Relaxed structures from a DFT study of the etch step I(g) → I (on its neighbour Si), with the surface's Si-Si parted (the first reaction of I• near the Si-Si chain bond of (*Si)(*SiH)2SiI) on Si(110), with one H on each top Si atom

They can include metastable forms and reference structures, such as a clean host or a free molecule. Learned potentials proposed many of the starting structures, and made any amorphous part.

A slab (H23ISi60), relaxed in r2SCAN+rVV10 with the first 24 atoms held:
84
Lattice="11.531 0 0 0 10.8715 0 0 0 22.5" pbc="T T F"
H 0 0.874 6
H 3.844 0.874 6
H 7.687 0.874 6
H 1.922 3.203 6
H 5.766 3.203 6
H 9.609 3.203 6
H 0 6.309 6
H 3.844 6.309 6
H 7.687 6.309 6
H 1.922 8.639 6
H 5.766 8.639 6
H 9.609 8.639 6
Si 0 0 7.214
Si 3.844 0 7.214
Si 7.687 0 7.214
Si 1.922 4.077 7.214
Si 5.766 4.077 7.214
Si 9.609 4.077 7.214
Si 0 5.436 7.214
Si 3.844 5.436 7.214
Si 7.687 5.436 7.214
Si 1.922 9.513 7.214
Si 5.766 9.513 7.214
Si 9.609 9.513 7.214
Si 0 1.363 9.125
Si 3.845 1.359 9.13
Si 7.686 1.359 9.13
Si 1.924 2.717 9.127
Si 5.766 2.718 9.136
Si 9.607 2.717 9.127
Si 0 6.794 9.128
Si 3.846 6.794 9.128
Si 7.685 6.793 9.128
Si 1.923 8.153 9.127
Si 5.765 8.155 9.13
Si 9.608 8.153 9.127
Si 0 0.01 11.044
Si 1.925 4.07 11.048
Si 9.606 4.07 11.048
Si 0 5.422 11.038
Si 3.845 5.431 11.044
Si 7.686 5.431 11.045
Si 1.919 9.521 11.039
Si 5.765 9.52 11.047
Si 9.612 9.521 11.039
Si 3.844 0.006 11.053
Si 7.686 0.007 11.053
Si 5.766 4.07 11.068
Si 3.839 6.813 12.943
Si 7.692 6.813 12.943
Si 1.908 8.149 12.943
Si 9.623 8.149 12.943
Si 3.837 1.349 12.99
Si 7.694 1.35 12.99
Si 0 1.358 12.972
Si 1.922 2.718 12.974
Si 5.765 2.703 13.004
Si 9.609 2.718 12.974
Si 0 6.778 12.951
Si 5.766 8.165 12.966
Si 1.925 4.09 14.882
Si 9.606 4.09 14.882
Si 5.766 4.168 14.853
Si 0 5.429 14.876
Si 3.823 5.466 14.861
Si 7.708 5.466 14.861
Si 1.908 9.488 14.862
Si 5.766 9.516 14.892
Si 9.622 9.489 14.861
Si 0 10.847 14.872
Si 3.822 10.83 14.887
Si 7.708 10.83 14.886
H 0 0.84 16.092
H 3.76 0.809 16.108
H 7.771 0.809 16.107
H 1.939 3.225 16.099
H 9.593 3.224 16.099
H 0 6.313 16.081
H 3.846 6.33 16.079
H 7.685 6.33 16.08
H 1.896 8.607 16.069
H 5.767 8.625 16.092
H 9.632 8.607 16.069
I 5.766 3.041 17.074

A slab (H23ISi60), relaxed in r2SCAN+rVV10 with the first 24 atoms held:
84
Lattice="11.531 0 0 0 10.8715 0 0 0 25" pbc="T T F"
H 0 0.874 6
H 3.844 0.874 6
H 7.687 0.874 6
H 1.922 3.203 6
H 5.766 3.203 6
H 9.609 3.203 6
H 0 6.309 6
H 3.844 6.309 6
H 7.687 6.309 6
H 1.922 8.639 6
H 5.766 8.639 6
H 9.609 8.639 6
Si 0 0 7.214
Si 3.844 0 7.214
Si 7.687 0 7.214
Si 1.922 4.077 7.214
Si 5.766 4.077 7.214
Si 9.609 4.077 7.214
Si 0 5.436 7.214
Si 3.844 5.436 7.214
Si 7.687 5.436 7.214
Si 1.922 9.513 7.214
Si 5.766 9.513 7.214
Si 9.609 9.513 7.214
Si 0 1.364 9.125
Si 3.845 1.359 9.129
Si 7.686 1.359 9.129
Si 1.924 2.717 9.126
Si 5.765 2.718 9.135
Si 9.607 2.717 9.126
Si 0 6.794 9.128
Si 3.846 6.794 9.127
Si 7.685 6.794 9.128
Si 1.923 8.154 9.127
Si 5.765 8.155 9.13
Si 9.608 8.154 9.127
Si 0 0.01 11.044
Si 1.924 4.07 11.048
Si 9.606 4.07 11.048
Si 0 5.422 11.038
Si 3.845 5.431 11.044
Si 7.685 5.431 11.045
Si 1.919 9.522 11.039
Si 5.765 9.52 11.047
Si 9.612 9.522 11.039
Si 3.844 0.007 11.053
Si 7.686 0.007 11.053
Si 5.765 4.069 11.068
Si 3.839 6.813 12.943
Si 7.692 6.813 12.943
Si 1.907 8.149 12.943
Si 9.623 8.149 12.943
Si 3.837 1.35 12.99
Si 7.694 1.35 12.99
Si 0 1.358 12.973
Si 1.922 2.718 12.974
Si 5.765 2.703 13.004
Si 9.608 2.719 12.974
Si 0 6.778 12.951
Si 5.765 8.165 12.966
Si 1.925 4.09 14.882
Si 9.606 4.09 14.882
Si 5.766 4.167 14.855
Si 0 5.43 14.876
Si 3.824 5.466 14.86
Si 7.707 5.466 14.861
Si 1.908 9.489 14.861
Si 5.765 9.516 14.892
Si 9.621 9.489 14.861
Si -0.001 10.847 14.873
Si 3.822 10.831 14.887
Si 7.708 10.831 14.886
H 0 0.839 16.093
H 3.759 0.81 16.109
H 7.77 0.81 16.108
H 1.939 3.226 16.1
H 9.592 3.225 16.1
H 0 6.314 16.08
H 3.847 6.331 16.078
H 7.684 6.331 16.079
H 1.897 8.607 16.068
H 5.766 8.624 16.092
H 9.631 8.607 16.068
I 5.765 3.041 17.076

A slab (H23I2Si60, net moment 1 μB), relaxed in r2SCAN+rVV10 with the first 24 atoms held:
85
Lattice="11.531 0 0 0 10.8715 0 0 0 25" pbc="T T F"
H 0 0.874 6
H 3.844 0.874 6
H 7.687 0.874 6
H 1.922 3.203 6
H 5.766 3.203 6
H 9.609 3.203 6
H 0 6.309 6
H 3.844 6.309 6
H 7.687 6.309 6
H 1.922 8.639 6
H 5.766 8.639 6
H 9.609 8.639 6
Si 0 0 7.214
Si 3.844 0 7.214
Si 7.687 0 7.214
Si 1.922 4.077 7.214
Si 5.766 4.077 7.214
Si 9.609 4.077 7.214
Si 0 5.436 7.214
Si 3.844 5.436 7.214
Si 7.687 5.436 7.214
Si 1.922 9.513 7.214
Si 5.766 9.513 7.214
Si 9.609 9.513 7.214
Si 0 1.363 9.125
Si 3.845 1.359 9.13
Si 7.686 1.359 9.129
Si 1.923 2.717 9.127
Si 5.765 2.719 9.138
Si 9.607 2.717 9.126
Si 0 6.795 9.128
Si 3.845 6.793 9.128
Si 7.686 6.793 9.127
Si 1.923 8.154 9.127
Si 5.765 8.153 9.128
Si 9.608 8.155 9.128
Si 0 0.01 11.044
Si 1.923 4.071 11.047
Si 9.608 4.071 11.046
Si 0 5.426 11.039
Si 3.844 5.43 11.044
Si 7.686 5.43 11.043
Si 1.918 9.521 11.04
Si 5.766 9.524 11.041
Si 9.613 9.522 11.041
Si 3.843 0.008 11.056
Si 7.688 0.008 11.055
Si 5.765 4.07 11.071
Si 3.832 6.806 12.945
Si 7.7 6.805 12.945
Si 1.907 8.151 12.945
Si 9.623 8.152 12.947
Si 0 1.355 12.974
Si 3.837 1.36 12.986
Si 7.694 1.359 12.985
Si 1.918 2.723 12.977
Si 5.766 2.713 13.015
Si 9.614 2.722 12.974
Si -0.001 6.779 12.956
Si 5.766 8.146 12.952
Si 5.764 9.567 14.816
Si 1.927 4.093 14.886
Si 9.608 4.088 14.883
Si 5.768 4.175 14.873
Si 0 5.43 14.881
Si 3.824 5.471 14.87
Si 7.714 5.467 14.869
Si 1.903 9.486 14.867
Si 9.62 9.485 14.872
Si 3.806 10.842 14.889
Si 7.72 10.844 14.889
Si 11.527 10.847 14.878
H 3.781 0.812 16.116
H 7.745 0.818 16.113
H 11.53 0.842 16.095
H 1.939 3.222 16.1
H 9.596 3.218 16.097
H 3.837 6.349 16.077
H 7.706 6.343 16.077
H 11.529 6.316 16.083
H 1.904 8.607 16.074
H 9.618 8.606 16.08
H 5.78 8.665 16.136
I 5.762 3.042 17.082
I 5.902 8.167 18.11

A slab (H23I2Si60, net moment 1 μB), relaxed in r2SCAN+rVV10 with the first 24 atoms held:
85
Lattice="11.531 0 0 0 10.8715 0 0 0 25" pbc="T T F"
H 0 0.874 6
H 3.844 0.874 6
H 7.687 0.874 6
H 1.922 3.203 6
H 5.766 3.203 6
H 9.609 3.203 6
H 0 6.309 6
H 3.844 6.309 6
H 7.687 6.309 6
H 1.922 8.639 6
H 5.766 8.639 6
H 9.609 8.639 6
Si 0 0 7.214
Si 3.844 0 7.214
Si 7.687 0 7.214
Si 1.922 4.077 7.214
Si 5.766 4.077 7.214
Si 9.609 4.077 7.214
Si 0 5.436 7.214
Si 3.844 5.436 7.214
Si 7.687 5.436 7.214
Si 1.922 9.513 7.214
Si 5.766 9.513 7.214
Si 9.609 9.513 7.214
Si 0 1.363 9.125
Si 3.845 1.359 9.129
Si 7.686 1.359 9.13
Si 1.924 2.717 9.126
Si 5.766 2.719 9.137
Si 9.608 2.717 9.127
Si 0 6.795 9.128
Si 3.845 6.793 9.127
Si 7.686 6.793 9.128
Si 1.923 8.155 9.128
Si 5.766 8.153 9.128
Si 9.608 8.154 9.128
Si 0 0.011 11.044
Si 1.923 4.071 11.046
Si 9.608 4.071 11.047
Si 0 5.426 11.04
Si 3.845 5.43 11.043
Si 7.687 5.43 11.044
Si 1.918 9.522 11.041
Si 5.765 9.524 11.041
Si 9.613 9.521 11.04
Si 3.843 0.008 11.056
Si 7.688 0.008 11.056
Si 5.766 4.07 11.071
Si 3.831 6.805 12.945
Si 7.699 6.806 12.945
Si 1.908 8.152 12.946
Si 9.624 8.151 12.945
Si 0 1.356 12.974
Si 3.837 1.359 12.986
Si 7.694 1.36 12.986
Si 1.917 2.722 12.975
Si 5.765 2.713 13.015
Si 9.614 2.723 12.977
Si 0.001 6.779 12.956
Si 5.765 8.146 12.952
Si 5.767 9.567 14.815
Si 1.923 4.089 14.884
Si 9.605 4.092 14.886
Si 5.764 4.174 14.873
Si 0 5.43 14.881
Si 3.818 5.468 14.869
Si 7.708 5.471 14.87
Si 1.909 9.484 14.871
Si 9.627 9.486 14.867
Si 0.003 10.847 14.878
Si 3.81 10.843 14.889
Si 7.725 10.842 14.889
H 0.002 0.842 16.095
H 3.784 0.815 16.115
H 7.75 0.813 16.115
H 1.936 3.219 16.098
H 9.593 3.222 16.1
H 0.002 6.317 16.083
H 3.826 6.345 16.076
H 7.694 6.347 16.078
H 1.908 8.606 16.078
H 9.626 8.607 16.076
H 5.756 8.661 16.132
I 5.769 3.042 17.083
I 5.675 8.183 18.117
